Relaxed structures: In0.5625Ga0.4375As/In0.75Al0.25As on InAs(001)

Each layer is strained to the substrate's lattice, and an alloy is one quasirandom cell.

A superlattice of the two layers (Al5As48Ga11In32), relaxed in r2SCAN:
96
Lattice="8.6069 0 0 0 8.6069 0 0 0 34.6414" pbc="T T T"
Ga 4.321 4.331 0.787
In 8.59 4.323 0.758
In 4.319 8.589 0.822
In 8.586 8.581 0.784
As 2.241 4.389 2.143
As 6.368 4.307 2.209
As 2.141 8.512 2.298
As 6.461 0.008 2.364
In 2.162 2.202 3.633
Ga 6.437 2.214 3.614
Ga 2.168 6.396 3.584
Ga 6.438 6.407 3.588
As 8.603 6.35 4.886
As 4.306 6.365 4.911
As 4.417 2.249 5.031
As 8.488 2.26 5.007
Ga 8.566 4.346 6.347
Ga 4.343 4.346 6.353
In 4.342 8.572 6.376
In 8.562 8.569 6.372
As 2.151 4.308 7.611
As 6.456 4.414 7.735
As 2.158 0.008 7.814
As 6.441 8.502 7.935
In 2.173 2.22 9.233
In 6.44 2.211 9.244
In 2.169 6.399 9.224
Ga 6.441 6.399 9.234
As 8.5 6.437 10.597
As 0.006 2.155 10.718
As 4.414 6.341 10.671
As 4.305 2.268 10.792
In 4.343 8.569 12.133
Ga 4.351 4.345 12.153
In 8.573 4.337 12.16
In 8.563 8.56 12.167
As 2.255 4.42 13.498
As 6.364 4.307 13.626
As 2.168 8.488 13.608
As 6.433 0 13.734
In 2.188 2.187 14.933
Ga 6.415 2.189 14.993
Ga 2.194 6.416 14.959
Ga 6.418 6.42 14.992
As 0.009 6.431 16.233
As 8.521 2.169 16.306
As 4.299 6.354 16.344
As 4.388 2.252 16.416
Al 4.319 4.319 17.79
In 8.596 4.326 17.815
In 4.316 8.586 17.776
In 8.594 8.584 17.773
As 2.273 4.313 19.198
As 6.336 4.326 19.218
As 2.163 8.592 19.272
As 6.445 8.584 19.292
In 2.218 2.167 20.742
In 6.392 2.168 20.743
In 2.22 6.435 20.79
In 6.395 6.436 20.791
As 0 2.16 22.153
As 8.601 6.446 22.212
As 4.305 2.148 22.37
As 4.32 6.455 22.426
Al 4.318 0.02 23.702
In 8.582 0.022 23.687
Al 4.32 4.28 23.693
In 8.583 4.28 23.682
As 2.25 4.299 25.029
As 2.258 0.001 25.057
As 6.339 0.101 25.146
As 6.351 4.2 25.119
In 2.204 2.165 26.554
Al 6.399 2.167 26.55
In 2.211 6.438 26.554
In 6.4 6.44 26.552
As 8.505 2.144 27.882
As 4.406 2.251 28.038
As 0.002 6.464 27.982
As 4.307 6.356 28.142
In 8.59 4.275 29.441
In 4.321 0.028 29.488
In 8.588 0.029 29.473
Al 4.322 4.277 29.48
As 2.248 4.273 30.849
As 6.36 4.285 30.882
As 2.159 0.022 30.974
As 6.447 0.014 31.008
In 2.195 6.414 32.414
In 6.42 6.415 32.427
In 2.192 2.188 32.47
In 6.417 2.189 32.485
As 0.005 2.153 33.934
As 8.605 6.449 33.873
As 4.314 6.363 34.004
As 4.299 2.246 34.064
